Relaxed crystal structures

ZrBr2 (R3m), relaxed in optB86b-vdW:
{"group": "R3m", "cell": {"a": 3.527, "c": 20.645}, "sites": [["Zr", "3a", 0, 0, 0], ["Br", "3a", 0, 0, 0.2444], ["Br", "3a", 0, 0, 0.4223]]}

Si2HBr (P3m1), relaxed in optB86b-vdW:
{"group": "P3m1", "cell": {"a": 3.904, "c": 6.602}, "sites": [["Si", "1b", "1/3", "2/3", 0], ["Si", "1c", "2/3", "1/3", 0.1086], ["Br", "1c", "2/3", "1/3", 0.4505], ["H", "1b", "1/3", "2/3", 0.7721]]}

ZrBr3 (C2/m), relaxed in optB86b-vdW:
{"group": "C2/m", "cell": {"a": 6.626, "b": 11.108, "c": 6.761, "beta": 106.75}, "sites": [["Zr", "4g", 0, 0.141, 0], ["Br", "4i", 0.2523, 0, 0.2775], ["Br", "8j", 0.2461, 0.328, 0.2353]]}

Cu2ZrBr6 (P-3), relaxed in optB86b-vdW:
{"group": "P-3", "cell": {"a": 6.667, "c": 6.318}, "sites": [["Zr", "1a", 0, 0, 0], ["Cu", "2d", "1/3", "2/3", 0.2153], ["Br", "6g", 0.3305, 0.0198, 0.2476]]}

Si4HBr (P3m1), relaxed in optB86b-vdW:
{"group": "P3m1", "cell": {"a": 3.878, "c": 9.743}, "sites": [["Si", "1b", "1/3", "2/3", 0], ["Si", "1c", "2/3", "1/3", 0.0773], ["Si", "1c", "2/3", "1/3", 0.3198], ["Si", "1a", 0, 0, 0.3975], ["Br", "1a", 0, 0, 0.6291], ["H", "1b", "1/3", "2/3", 0.8457]]}

ZrTeBr6 (C2), relaxed in optB86b-vdW:
{"group": "C2", "cell": {"a": 8.03, "b": 11.366, "c": 7.079, "beta": 120.65}, "sites": [["Zr", "2a", 0, 0.169, 0], ["Te", "2a", 0, 0.8074, 0], ["Br", "4c", 0.2441, -0.0097, 0.2452], ["Br", "4c", 0.7974, 0.1453, 0.2155], ["Br", "4c", 0.2192, 0.3093, 0.2939]]}

ZrBr2Cl (C2/m), relaxed in optB86b-vdW:
{"group": "C2/m", "cell": {"a": 6.584, "b": 10.909, "c": 6.664, "beta": 108.31}, "sites": [["Zr", "4g", 0, 0.1399, 0], ["Cl", "4i", 0.2468, 0, 0.263], ["Br", "8j", 0.2531, 0.3289, 0.2422]]}

ZrH2I2 (C2/m), relaxed in optB86b-vdW:
{"group": "C2/m", "cell": {"a": 6.11, "b": 13.668, "c": 6.11, "beta": 99.8}, "sites": [["Zr", "4i", 0.1523, 0, 0.8472], ["H", "4i", 0.1717, 0, 0.1715], ["H", "4g", 0, 0.1009, 0], ["I", "4g", 0, 0.3548, 0], ["I", "4h", 0, 0.1447, 0.5]]}

Si6HBr (R3m), relaxed in optB86b-vdW:
{"group": "R3m", "cell": {"a": 3.871, "c": 38.723}, "sites": [["Si", "3a", 0, 0, 0], ["Si", "3a", 0, 0, 0.6862], ["Si", "3a", 0, 0, 0.7471], ["Si", "3a", 0, 0, 0.434], ["Si", "3a", 0, 0, 0.4951], ["Si", "3a", 0, 0, 0.1814], ["Br", "3a", 0, 0, 0.2396], ["H", "3a", 0, 0, 0.9612]]}

Si4HBr (P2/m), relaxed in r2SCAN+D4:
{"group": "P2/m", "cell": {"a": 6.638, "b": 3.855, "c": 10.329, "beta": 96.3}, "sites": [["Si", "2m", 0.0211, 0, 0.1145], ["Si", "2n", 0.5175, 0.5, 0.1144], ["Si", "2m", 0.6983, 0, 0.1861], ["Si", "2n", 0.1977, 0.5, 0.1907], ["Br", "2m", 0.7341, 0, 0.4041], ["H", "2n", 0.2237, 0.5, 0.3357]]}

Si4HBr (P2/m), relaxed in optB86b-vdW:
{"group": "P2/m", "cell": {"a": 6.674, "b": 3.873, "c": 10.242, "beta": 96.39}, "sites": [["Si", "2m", 0.0215, 0, 0.1161], ["Si", "2n", 0.5174, 0.5, 0.116], ["Si", "2m", 0.6987, 0, 0.188], ["Si", "2n", 0.1982, 0.5, 0.1938], ["Br", "2m", 0.7353, 0, 0.4101], ["H", "2n", 0.2248, 0.5, 0.3416]]}
